Relaxed structures from a DFT study of interstitial H in amorphous In2O3

They can include metastable forms and reference structures, such as a clean host or a free molecule. Learned potentials proposed many of the starting structures, and made any amorphous part.

A periodic cell (HIn72O108, charge +1), relaxed in HSE06:
181
Lattice="13.4645 0 0 0 13.4645 0 0 0 13.4645" pbc="T T T"
O 0.549 4.311 0.099
O 8.404 1.638 0.225
O 2.821 1.975 0.174
In 7.09 0.001 0.26
In 0.919 0.71 0.312
In 7.705 5.109 0.34
In 13.374 6.518 0.335
In 10.402 0.998 0.414
In 4.728 3.017 0.544
O 11.414 5.779 0.642
O 4.166 7.912 0.627
O 5.578 11.944 0.628
In 3.906 13.435 0.553
In 10.378 7.637 0.731
In 8.805 10.604 0.759
In 3.271 6.043 0.935
O 2.04 12.505 0.945
O 12.363 0.314 1.044
In 6.303 7.8 0.958
O 12.427 8.264 1.017
O 11.364 2.863 1.106
O 9.934 12.467 1.216
O 8.454 6.949 1.345
O 5.972 5.762 1.483
O 13.028 10.963 1.699
O 2.016 9.303 1.844
O 10.068 9.422 1.834
O 3.437 4.153 1.983
In 1.301 3.864 2.072
O 8.818 4.352 2.141
O 1.253 5.982 2.06
O 0.939 1.807 2.219
In 10.961 4.604 2.242
O 7.22 0.412 2.332
O 6.002 2.975 2.265
In 8.117 2.443 2.426
O 4.031 0.779 2.495
In 11.687 12.311 2.465
O 5.845 9.037 2.614
In 5.897 11.115 2.588
In 1.697 11.252 2.576
O 7.985 11.078 2.742
O 9.967 1.323 2.765
In 12.273 1.787 2.761
In 12.579 9.176 2.838
In 3.828 8.804 2.896
O 3.767 6.664 3.135
O 3.826 10.988 3.138
In 5.182 4.928 3.193
In 8.877 12.993 3.249
O 12.735 3.807 3.267
In 8.482 6.284 3.344
In 5.683 1.22 3.669
In 2.409 1.262 3.72
O 10.508 5.975 3.731
O 12.519 0.109 3.882
In 1.842 6.858 3.885
In 9.32 9.734 3.887
O 10.412 11.649 4.002
O 1.935 12.749 4.111
O 0.06 7.822 4.173
O 0.214 10.708 4.269
O 5.908 12.456 4.294
O 6.907 5.575 4.397
O 8.202 8.083 4.378
O 11.169 8.958 4.363
O 7.373 2.206 4.518
O 1.823 3.056 4.558
O 2.704 8.769 4.772
In 3.862 12.168 4.884
O 4.875 3.94 4.993
In 11.615 7.107 5.132
O 4.175 0.845 5.201
In 0.01 3.869 5.254
In 0.132 12.589 5.349
O 8.617 13.173 5.401
O 1.605 5.51 5.474
In 6.891 4.014 5.728
In 0.659 9.313 5.749
O 5.69 9.979 5.691
In 6.813 8.231 5.835
In 6.956 11.675 5.925
In 3.109 4.05 5.963
O 8.661 10.522 6.047
O 12.418 5.408 6.115
In 10.297 12.031 6.085
O 12.031 2.688 6.198
In 8.417 1.521 6.359
O 8.942 3.521 6.37
O 1.192 0.523 6.504
In 3.923 9.129 6.55
O 5.101 7.338 6.635
In 10.747 4.322 6.763
O 10.085 6.531 6.783
O 12.854 7.944 6.796
O 3.428 11.508 6.775
O 12.005 13.059 6.753
O 6.545 2.284 7.145
In 4.789 1.129 7.174
In 1.163 6.48 7.281
O 1.986 8.436 7.263
O 0.582 10.976 7.314
O 3.59 2.751 7.447
In 13.097 1.495 7.575
O 6.912 5.14 7.635
O 10.89 10.731 7.585
O 6.213 12.714 7.593
O 7.79 8.35 7.701
O 2.981 5.396 7.82
In 1.985 12.743 7.978
O 0.744 3.358 8.071
In 8.478 6.477 8.101
O 8.945 0.661 8.173
In 11.621 7.067 8.238
In 9.162 9.819 8.194
In 4.972 6.033 8.257
O 4.402 9.626 8.556
In 12.355 11.785 8.553
In 4.676 11.628 8.744
O 3.831 0.144 8.751
O 10.968 5.006 8.771
In 6.837 3.314 8.939
In 1.496 9.637 8.878
O 0.01 6.332 8.994
In 2.693 3.625 9.078
O 0.275 13.392 9.083
O 12.007 2.129 9.332
O 10.459 8.401 9.303
In 7.42 13.162 9.409
In 12.914 4.202 9.486
O 5.157 4.304 9.605
O 8.568 11.279 9.572
O 2.44 11.359 9.565
In 10.101 1.407 9.771
O 8.73 3.177 9.927
O 13.054 9.984 9.914
O 6.403 1.596 10.138
O 8.453 6.321 10.133
O 11.229 12.852 10.076
O 4.877 6.808 10.166
O 2.272 8.279 10.238
In 4.385 8.744 10.421
O 5.748 12.261 10.501
O 1.407 4.648 10.591
O 3.163 2.427 10.666
In 9.845 4.88 10.724
In 4.546 0.879 10.833
O 6.418 9.278 10.794
H 0.059 10.104 10.768
In 12.813 0.639 10.882
In 1.099 6.729 10.888
O 8.691 0.438 11.019
In 11.383 8.715 11.146
O 11.834 4.554 11.221
In 9.669 11.967 11.198
In 5.313 5.261 11.506
In 7.81 7.93 11.465
In 2.207 11.616 11.616
In 7.838 2.473 11.823
O 12.786 7.359 11.756
O 11.1 1.57 11.964
O 3.888 10.1 12.032
O 3.385 13.146 12.014
O 0.36 2.007 12.149
In 2.074 3.37 12.199
O 9.735 8.051 12.246
O 11.053 10.616 12.156
In 6.057 10.808 12.181
O 0.294 12.689 12.163
O 1.003 10.066 12.32
O 9.036 4.193 12.49
O 6.679 6.579 12.532
O 6.34 3.75 12.655
O 8.042 11.85 12.679
In 12.235 3.345 12.77
O 3.747 4.684 12.786
O 1.817 6.969 12.94
O 5.48 1.139 13.03
In 12.842 11.063 13.115
In 2.512 8.943 13.278
O 7.242 9.392 13.412

A periodic cell (HIn72O108, charge -1), relaxed in r2SCAN:
181
Lattice="13.4645 0 0 0 13.4645 0 0 0 13.4645" pbc="T T T"
O 0.631 4.296 0.126
In 7.112 0.076 0.203
O 2.852 1.989 0.214
In 0.921 0.673 0.325
O 8.479 1.699 0.292
In 7.826 5.189 0.334
In 0.023 6.517 0.349
In 10.477 1.013 0.456
In 4.798 3.029 0.495
In 3.899 13.452 0.547
O 4.287 7.941 0.615
O 5.595 11.982 0.576
O 11.539 5.73 0.696
In 10.501 7.61 0.697
In 9.01 10.639 0.658
In 3.37 6.056 0.921
In 6.417 7.85 0.934
O 12.523 8.266 1.025
O 2.06 12.503 0.991
O 12.403 0.35 1.113
O 11.412 2.877 1.163
O 9.994 12.497 1.22
O 8.548 7 1.364
O 6.054 5.798 1.453
O 13.05 10.94 1.646
O 10.201 9.425 1.837
O 2.067 9.22 1.909
O 3.517 4.173 1.968
In 1.387 3.841 2.118
O 1.327 5.976 2.07
O 6.057 3 2.218
O 8.877 4.397 2.166
O 7.228 0.42 2.294
O 0.991 1.778 2.267
In 11.052 4.613 2.331
In 8.17 2.465 2.409
O 4.054 0.781 2.511
In 5.953 11.158 2.527
In 11.759 12.292 2.482
O 5.946 9.063 2.606
In 1.693 11.201 2.574
O 8.047 11.084 2.65
O 10.011 1.337 2.807
In 12.329 1.791 2.836
In 3.919 8.827 2.943
In 12.541 9.181 2.861
O 3.844 6.692 3.145
O 3.872 10.997 3.083
In 5.231 4.951 3.154
In 8.897 13 3.224
O 12.822 3.812 3.329
In 8.544 6.287 3.361
In 5.695 1.264 3.685
In 2.433 1.207 3.799
O 10.556 5.952 3.833
In 9.328 9.745 3.847
O 12.544 0.087 3.939
In 1.872 6.915 3.861
O 10.428 11.654 3.999
O 1.948 12.68 4.148
O 0.052 7.814 4.203
O 0.181 10.678 4.224
O 5.928 12.49 4.224
O 8.221 8.096 4.337
O 6.891 5.702 4.438
O 11.157 8.976 4.43
O 7.434 2.246 4.453
O 1.912 3.064 4.561
O 2.695 8.795 4.792
O 4.924 3.858 4.895
In 3.895 12.13 4.885
In 11.647 7.135 5.236
O 4.207 0.814 5.257
In 0.114 3.839 5.336
O 1.706 5.539 5.441
In 0.119 12.518 5.406
O 8.604 13.198 5.381
O 5.622 9.971 5.568
In 6.909 4.036 5.683
In 6.681 8.142 5.659
In 0.667 9.322 5.77
In 6.901 11.683 5.863
In 3.204 4.098 5.956
O 8.597 10.545 5.976
In 10.265 12.026 6.09
O 12.04 2.662 6.175
O 12.564 5.42 6.171
In 8.511 1.595 6.283
O 8.993 3.625 6.285
O 1.182 0.513 6.497
O 4.98 7.306 6.555
In 3.875 9.171 6.608
In 10.831 4.357 6.757
O 10.189 6.544 6.814
O 3.395 11.422 6.759
O 11.949 13.045 6.807
O 12.861 7.972 6.871
O 6.621 2.337 7.029
In 1.158 6.495 7.244
O 0.491 11.02 7.218
In 4.869 1.131 7.283
O 1.954 8.501 7.364
O 3.72 2.809 7.451
O 7.687 8.314 7.527
O 6.147 12.707 7.526
In 13.078 1.449 7.586
O 6.862 5.156 7.583
O 10.708 10.699 7.638
O 2.992 5.408 7.826
In 8.456 6.46 7.925
O 0.793 3.316 8.011
In 1.915 12.651 7.969
O 8.97 0.781 8.137
In 8.826 9.965 8.12
In 4.962 6.091 8.265
In 11.664 7.161 8.466
O 4.65 9.602 8.527
In 12.237 11.719 8.607
O 3.707 0.078 8.719
In 4.635 11.614 8.748
O 11.047 4.926 8.77
In 6.835 3.331 8.892
O 0.123 6.284 9.016
In 1.184 9.564 9.035
In 2.747 3.626 9.073
O 0.219 13.329 9.107
In 7.34 13.307 9.318
O 12.043 2.124 9.364
In 12.981 4.184 9.466
O 2.4 11.227 9.538
O 8.394 11.515 9.469
O 6.052 1.494 9.567
O 5.188 4.345 9.627
H 9.438 8.053 9.74
In 10.086 1.488 9.766
O 8.707 3.3 9.939
O 9.426 9.014 9.946
O 12.803 10.065 9.877
O 8.597 6.478 9.978
O 11.117 12.914 10.109
O 4.864 6.849 10.183
O 2.284 8.292 10.266
In 4.368 8.801 10.417
O 5.667 12.322 10.526
O 1.469 4.598 10.602
O 3.153 2.394 10.66
In 9.972 5.089 10.712
In 4.474 0.802 10.79
O 6.396 9.334 10.823
In 12.786 0.628 10.912
In 1.18 6.682 10.907
O 8.536 0.631 11.005
In 11.479 8.681 11.004
In 9.562 11.987 11.136
O 11.944 4.619 11.229
In 5.417 5.318 11.504
In 7.941 8.109 11.488
In 2.128 11.576 11.59
O 12.917 7.37 11.832
In 8.127 2.629 11.907
O 11.046 1.649 11.976
O 3.898 10.154 12.047
O 3.23 13.18 12.027
O 0.34 1.993 12.19
In 2.1 3.339 12.216
O 9.934 7.709 12.182
In 6.044 10.871 12.166
O 0.202 12.633 12.194
O 10.836 10.561 12.275
O 1.067 10.02 12.441
O 9.259 4.33 12.523
O 6.818 6.636 12.485
O 6.502 3.784 12.631
O 8.052 11.918 12.65
In 12.242 3.429 12.817
O 3.856 4.66 12.767
O 5.471 1.156 12.943
O 1.959 6.934 12.953
In 12.78 10.889 13.027
In 2.591 8.944 13.319
O 7.435 9.403 13.347

A periodic cell (HIn72O108, charge -1), relaxed in HSE06:
181
Lattice="13.4645 0 0 0 13.4645 0 0 0 13.4645" pbc="T T T"
O 0.622 4.286 0.102
In 7.102 0.08 0.206
O 2.862 2.006 0.207
In 0.907 0.668 0.318
O 8.47 1.691 0.288
In 7.837 5.202 0.329
In 13.459 6.53 0.354
In 3.897 0.018 0.536
In 10.463 1.015 0.471
In 4.807 3.048 0.485
O 4.294 7.874 0.489
O 5.586 11.994 0.581
O 11.525 5.765 0.715
In 10.495 7.638 0.714
In 8.954 10.651 0.688
In 3.349 6.056 0.903
In 6.383 7.845 0.913
O 2.067 12.543 1.009
O 12.394 0.349 1.113
O 11.416 2.879 1.144
O 12.514 8.272 1.06
O 9.983 12.496 1.231
O 8.547 7.001 1.362
O 6.072 5.802 1.456
O 13.046 10.948 1.653
O 10.159 9.445 1.827
O 2.123 9.264 1.892
O 3.505 4.192 1.956
In 1.377 3.841 2.062
O 8.877 4.383 2.143
O 1.295 5.955 2.08
O 0.99 1.796 2.248
O 6.039 2.996 2.217
O 7.229 0.422 2.292
In 11.038 4.612 2.31
In 8.153 2.471 2.41
O 4.056 0.784 2.511
O 5.87 9.09 2.54
In 5.924 11.17 2.53
In 11.742 12.286 2.473
In 1.706 11.226 2.571
O 8.018 11.092 2.672
O 9.996 1.338 2.79
In 12.326 1.779 2.812
In 12.578 9.186 2.88
In 3.891 8.846 3.007
In 5.231 4.96 3.142
O 3.817 6.712 3.107
O 3.857 11.011 3.141
In 8.892 13.003 3.222
O 12.795 3.784 3.308
In 8.543 6.302 3.347
In 5.698 1.248 3.676
In 2.434 1.224 3.762
O 10.547 5.97 3.795
In 9.33 9.738 3.836
O 12.538 0.077 3.917
In 1.867 6.872 3.869
O 10.416 11.645 3.996
O 1.941 12.716 4.143
O 0.077 7.821 4.203
O 0.221 10.672 4.232
O 5.915 12.488 4.232
O 8.178 8.116 4.321
O 7.412 2.24 4.448
O 6.923 5.648 4.391
O 11.156 8.949 4.398
O 1.899 3.037 4.593
O 2.706 8.751 4.831
O 4.914 3.939 4.916
In 3.876 12.171 4.905
In 11.652 7.119 5.221
O 4.223 0.834 5.259
In 0.093 3.828 5.291
In 0.114 12.524 5.398
O 8.616 13.207 5.375
O 1.703 5.525 5.466
O 5.631 9.978 5.601
In 6.916 4.041 5.677
In 6.722 8.201 5.725
In 0.682 9.313 5.783
In 6.895 11.698 5.863
In 3.193 4.07 5.964
O 8.58 10.565 5.999
O 12.526 5.387 6.097
In 10.262 12.023 6.079
O 12.076 2.658 6.203
In 8.49 1.591 6.281
O 9.011 3.594 6.256
O 1.165 0.484 6.523
O 5.035 7.339 6.609
In 3.89 9.174 6.633
In 10.833 4.34 6.751
O 10.201 6.525 6.814
O 12.893 7.927 6.848
O 3.399 11.424 6.757
O 11.945 13.026 6.788
O 6.614 2.352 7.023
O 0.494 11.014 7.201
In 4.867 1.138 7.294
In 1.201 6.506 7.262
O 1.965 8.509 7.389
O 3.713 2.804 7.466
O 7.751 8.322 7.549
O 6.146 12.71 7.527
In 13.081 1.436 7.604
O 6.904 5.16 7.576
O 10.703 10.716 7.632
O 3.019 5.393 7.83
In 8.488 6.462 7.942
In 1.904 12.631 7.974
O 8.937 0.796 8.14
O 0.792 3.271 8.084
In 8.844 9.989 8.143
In 4.989 6.067 8.272
In 11.683 7.165 8.469
O 4.626 9.627 8.555
In 12.243 11.706 8.596
O 3.699 0.069 8.71
In 4.637 11.629 8.749
O 11.061 4.892 8.755
In 6.855 3.316 8.885
O 0.142 6.254 9
In 2.715 3.616 9.07
In 1.201 9.559 9.061
O 0.204 13.309 9.108
In 7.337 13.308 9.33
O 12.025 2.093 9.372
O 6.038 1.482 9.543
In 12.974 4.173 9.472
O 2.383 11.233 9.549
O 8.401 11.531 9.485
O 5.266 4.363 9.64
H 9.44 8.072 9.747
In 10.079 1.458 9.758
O 8.706 3.278 9.941
O 12.82 10.063 9.856
O 8.649 6.478 9.983
O 9.395 9.026 9.961
O 11.107 12.903 10.101
O 4.862 6.843 10.176
O 2.282 8.279 10.29
In 4.376 8.788 10.425
O 5.665 12.322 10.524
O 1.474 4.604 10.615
O 3.179 2.414 10.655
In 9.973 5.042 10.68
In 4.469 0.804 10.777
In 12.773 0.603 10.911
In 1.163 6.677 10.917
O 6.391 9.324 10.851
O 8.534 0.642 11.005
In 11.479 8.667 10.979
In 9.572 11.979 11.148
O 11.931 4.574 11.225
In 5.43 5.331 11.509
In 7.954 8.123 11.505
In 2.141 11.578 11.595
O 12.913 7.371 11.837
In 8.129 2.636 11.917
O 11.062 1.609 11.999
O 3.9 10.153 12.037
O 3.245 13.178 12.022
O 0.357 1.97 12.176
In 2.111 3.336 12.205
O 9.932 7.803 12.217
O 10.884 10.588 12.242
In 6.032 10.87 12.167
O 0.211 12.633 12.198
O 9.243 4.339 12.499
O 6.841 6.634 12.475
O 1.091 10.046 12.474
O 6.51 3.79 12.637
O 8.053 11.926 12.659
In 12.261 3.381 12.797
O 3.867 4.662 12.759
O 5.472 1.162 12.947
O 1.918 6.936 12.976
In 12.791 10.894 13.03
In 2.606 8.933 13.31
O 7.402 9.416 13.364

A periodic cell (HIn72O108, charge -1), relaxed in r2SCAN:
181
Lattice="13.4645 0 0 0 13.4645 0 0 0 13.4645" pbc="T T T"
O 0.571 4.282 0.074
In 7.076 0.147 0.24
O 2.675 1.966 0.238
O 8.5 1.718 0.316
In 0.815 0.781 0.373
In 7.741 5.151 0.432
O 11.479 5.58 0.361
In 13.418 6.445 0.423
In 4.801 3.072 0.507
O 4.163 7.892 0.497
In 3.829 0.022 0.614
In 10.503 1.003 0.555
O 5.575 12.02 0.63
O 12.33 13.351 0.705
In 8.815 10.655 0.832
In 3.31 6.014 0.88
In 6.314 7.801 0.937
O 1.943 12.514 0.921
In 10.344 7.579 1.147
O 12.392 8.095 1.121
O 11.557 2.742 1.213
O 5.821 5.704 1.34
O 9.841 12.523 1.361
O 8.339 6.961 1.525
O 13.008 10.866 1.709
O 3.437 4.123 1.939
O 1.993 9.233 1.851
O 10.145 9.54 1.949
O 1.304 5.93 2.047
In 1.295 3.781 2.095
O 8.902 4.371 2.216
In 11.057 4.613 2.177
O 6.018 3.028 2.258
O 7.194 0.475 2.35
O 0.779 1.749 2.351
In 8.145 2.47 2.469
In 1.653 11.231 2.544
In 11.624 12.178 2.495
O 3.961 0.806 2.589
O 5.82 9.037 2.562
In 5.872 11.129 2.562
O 7.958 11.053 2.829
O 10.018 1.351 2.916
In 3.809 8.805 2.915
In 12.624 9.11 2.895
O 3.743 6.671 3.094
O 3.791 10.974 3.111
In 5.12 4.963 3.176
O 10.671 6.448 3.168
In 12.168 1.899 3.316
O 12.806 3.988 3.261
In 8.818 12.998 3.313
In 8.561 6.178 3.591
In 5.642 1.313 3.742
O 12.612 13.416 3.767
In 2.31 1.254 3.881
In 1.835 6.794 3.897
In 9.384 9.775 4.023
O 1.917 12.699 4.123
O 0.059 7.728 4.2
O 0.277 10.614 4.211
O 10.364 11.712 4.174
O 5.846 12.466 4.253
O 6.609 5.947 4.384
O 7.394 2.354 4.492
O 1.863 3.171 4.535
O 8.386 8.069 4.519
O 11.264 9.044 4.505
O 2.734 8.701 4.821
In 3.833 12.202 4.875
O 4.879 3.923 4.998
O 4.196 0.868 5.336
In 11.535 7.137 5.259
In 0.031 4.027 5.362
O 8.904 4.949 5.374
In 0.057 12.44 5.351
O 8.397 13.188 5.386
O 12.106 2.382 5.499
O 1.582 5.577 5.614
O 5.743 9.832 5.62
In 6.909 4.23 5.679
In 0.816 9.289 5.722
In 6.807 7.981 5.795
O 11.884 5.207 5.863
In 6.847 11.622 5.884
In 3.127 4.058 6.049
In 10.405 3.771 6.214
O 8.589 10.565 6.239
O 1.149 0.521 6.349
In 8.562 1.621 6.271
In 10.065 12.142 6.322
O 5.023 7.261 6.611
In 3.984 9.142 6.601
O 3.424 11.392 6.738
O 13.068 7.94 6.778
O 11.892 13.053 6.776
O 6.685 2.432 7.028
O 10.338 7.43 7.074
O 0.52 11.075 7.139
In 12.996 1.475 7.323
In 4.921 1.178 7.359
O 2.08 8.528 7.409
O 3.533 2.723 7.549
O 0.322 3.519 7.524
In 1.292 6.559 7.462
O 6.119 12.639 7.564
O 7.109 5.153 7.735
O 10.851 10.578 7.652
O 7.664 8.1 7.793
O 3.122 5.434 7.887
In 1.949 12.715 7.864
O 9.029 0.326 7.978
In 8.902 6.397 8.175
In 11.682 8.567 8.174
O 10.433 4.638 8.309
In 5.2 6.119 8.299
In 8.869 9.749 8.27
In 12.342 11.77 8.549
O 4.543 9.576 8.618
O 3.705 0.066 8.723
In 4.598 11.597 8.771
In 6.912 3.284 8.947
H 9.912 4.076 8.94
O 0.245 13.421 8.942
O 13.401 6.327 8.996
In 12.604 4.323 9.071
In 1.415 9.556 9.087
O 11.963 2.12 9.151
In 3.099 3.776 9.272
In 7.36 13.113 9.309
In 10.061 1.301 9.55
O 6.06 1.396 9.459
O 2.375 11.314 9.537
O 5.232 4.303 9.644
O 12.85 9.797 9.582
O 8.486 11.309 9.599
O 10.202 8.772 9.721
O 8.793 3.066 9.815
O 11.232 12.9 10.104
O 5.008 6.798 10.23
O 8.825 6.389 10.278
O 2.272 8.168 10.363
O 1.527 4.577 10.506
In 4.427 8.713 10.496
O 5.715 12.256 10.531
In 12.864 0.734 10.732
O 3.206 2.352 10.74
In 4.552 0.779 10.818
O 6.482 9.308 10.837
O 8.604 0.488 10.9
In 0.979 6.591 10.874
O 11.861 4.54 10.988
In 9.599 12.034 11.213
In 7.969 8 11.429
In 11.518 8.977 11.352
In 5.512 5.263 11.57
In 10.475 5.956 11.617
In 2.18 11.603 11.612
O 12.55 7.213 11.689
In 8.619 2.731 11.915
O 0.403 12.792 11.947
O 10.799 1.823 12.013
O 3.878 10.101 12.028
O 0.211 2.043 12.134
O 3.438 13.074 12.066
In 2.029 3.332 12.187
In 6.063 10.852 12.218
O 11 10.785 12.306
O 0.922 10.113 12.414
O 6.825 6.648 12.543
O 9.898 7.881 12.475
O 6.65 3.74 12.581
In 12.142 3.45 12.74
O 9.346 4.524 12.676
O 3.848 4.615 12.724
O 8.038 11.948 12.733
O 1.751 6.919 12.898
O 5.399 1.211 13.038
In 12.863 11.409 13.148
In 2.445 8.92 13.248
O 7.324 9.43 13.423

A periodic cell (HIn72O108, charge -1), relaxed in HSE06:
181
Lattice="13.4645 0 0 0 13.4645 0 0 0 13.4645" pbc="T T T"
O 0.568 4.261 0.065
O 2.614 1.947 0.242
In 7.059 0.161 0.254
O 8.482 1.72 0.321
O 4.177 7.795 0.323
In 0.787 0.771 0.366
In 7.751 5.174 0.44
O 11.489 5.578 0.361
In 4.868 3.122 0.508
In 13.408 6.432 0.462
In 3.813 0.069 0.611
In 10.486 1.018 0.575
O 5.565 12.045 0.644
O 12.311 13.343 0.686
In 8.749 10.67 0.849
In 3.288 6.001 0.867
In 6.272 7.796 0.916
O 1.948 12.541 0.946
In 10.332 7.585 1.145
O 11.557 2.744 1.207
O 12.38 8.071 1.164
O 5.83 5.699 1.345
O 9.83 12.524 1.365
O 8.332 6.97 1.525
O 13.004 10.861 1.701
O 2.068 9.262 1.828
O 3.43 4.127 1.926
O 10.094 9.541 1.907
In 1.282 3.76 2.061
O 1.29 5.897 2.063
O 8.903 4.36 2.201
In 11.05 4.607 2.168
O 6.015 3.032 2.28
O 7.198 0.484 2.359
O 0.764 1.745 2.354
In 8.136 2.477 2.489
O 5.74 9.06 2.5
In 1.673 11.243 2.541
In 11.615 12.173 2.464
O 3.967 0.816 2.599
In 5.839 11.143 2.561
O 7.925 11.059 2.835
O 10.013 1.349 2.904
In 12.66 9.11 2.905
In 3.784 8.827 3.009
O 3.716 6.692 3.06
In 5.109 4.977 3.176
O 10.649 6.431 3.155
O 3.78 10.984 3.178
In 12.163 1.887 3.32
O 12.797 3.968 3.251
In 8.814 12.996 3.306
In 8.547 6.183 3.589
In 5.646 1.305 3.746
In 2.311 1.264 3.839
O 12.581 13.393 3.758
In 1.83 6.749 3.908
In 9.384 9.746 3.963
O 10.349 11.674 4.135
O 1.92 12.725 4.124
O 0.089 7.731 4.2
O 0.319 10.599 4.197
O 5.841 12.463 4.264
O 6.611 5.919 4.357
O 7.377 2.342 4.5
O 8.346 8.087 4.504
O 11.255 9.007 4.458
O 1.859 3.14 4.565
O 2.742 8.665 4.88
In 3.828 12.235 4.904
O 4.862 3.976 5.014
In 11.557 7.12 5.244
O 8.891 4.937 5.343
In 0.068 12.444 5.332
O 4.221 0.876 5.352
In 0.02 4 5.357
O 8.435 13.193 5.383
O 12.107 2.362 5.477
O 1.579 5.552 5.627
In 6.906 4.235 5.671
In 0.834 9.295 5.739
O 5.745 9.855 5.666
O 11.87 5.182 5.817
In 6.844 8.051 5.856
In 6.851 11.648 5.892
In 3.121 4.023 6.063
In 10.383 3.766 6.187
In 8.56 1.624 6.284
O 8.574 10.589 6.27
In 10.089 12.105 6.255
O 1.125 0.499 6.375
In 3.993 9.147 6.645
O 5.077 7.303 6.657
O 3.422 11.393 6.744
O 13.083 7.936 6.77
O 11.871 13.043 6.759
O 6.678 2.449 7.034
O 10.374 7.389 7.058
O 0.505 11.09 7.079
In 12.97 1.46 7.31
In 4.921 1.184 7.375
O 2.08 8.53 7.449
O 0.262 3.494 7.514
In 1.323 6.555 7.463
O 3.538 2.725 7.579
O 10.857 10.585 7.626
O 6.119 12.64 7.575
O 7.126 5.165 7.741
O 7.726 8.133 7.807
O 3.151 5.426 7.879
In 1.938 12.693 7.863
O 8.978 0.382 8.011
In 11.677 8.597 8.118
In 8.924 6.416 8.182
O 10.418 4.624 8.301
In 5.218 6.103 8.299
In 8.876 9.8 8.293
In 12.341 11.77 8.524
O 3.695 0.052 8.715
O 4.524 9.597 8.656
In 4.602 11.609 8.774
In 6.921 3.278 8.947
H 9.893 4.066 8.924
O 0.234 13.392 8.934
In 12.555 4.312 9.042
O 13.459 6.259 8.988
In 1.434 9.523 9.15
O 11.95 2.095 9.152
In 3.139 3.789 9.297
In 7.36 13.127 9.323
O 6.046 1.396 9.459
O 12.864 9.796 9.533
O 2.347 11.308 9.544
In 10.05 1.304 9.56
O 8.495 11.331 9.623
O 5.261 4.306 9.662
O 10.225 8.791 9.67
O 8.777 3.066 9.843
O 11.236 12.905 10.102
O 5.042 6.798 10.219
O 8.875 6.418 10.271
O 2.283 8.143 10.413
In 4.458 8.701 10.515
O 5.717 12.256 10.528
O 1.621 4.6 10.555
In 12.883 0.704 10.711
O 3.212 2.341 10.738
In 4.541 0.773 10.803
O 8.617 0.48 10.908
In 0.968 6.569 10.889
O 6.51 9.3 10.856
O 11.883 4.542 10.984
In 9.607 12.053 11.226
In 11.495 8.979 11.309
In 7.973 7.976 11.427
In 5.511 5.278 11.583
In 10.505 5.965 11.621
O 12.524 7.228 11.641
In 2.203 11.61 11.615
In 8.646 2.759 11.942
O 10.758 1.859 12.05
O 3.903 10.102 12.016
O 0.418 12.786 11.955
O 0.192 2.026 12.107
O 3.463 13.069 12.071
In 2.037 3.306 12.189
O 11.047 10.793 12.249
In 6.063 10.856 12.219
O 0.971 10.13 12.433
O 6.835 6.646 12.541
O 9.894 7.891 12.467
O 6.66 3.766 12.602
In 12.149 3.434 12.727
O 3.867 4.596 12.729
O 9.338 4.569 12.667
O 8.03 11.961 12.745
O 1.697 6.919 12.922
O 5.387 1.24 13.071
In 12.882 11.394 13.137
In 2.475 8.901 13.23
O 7.27 9.453 13.453
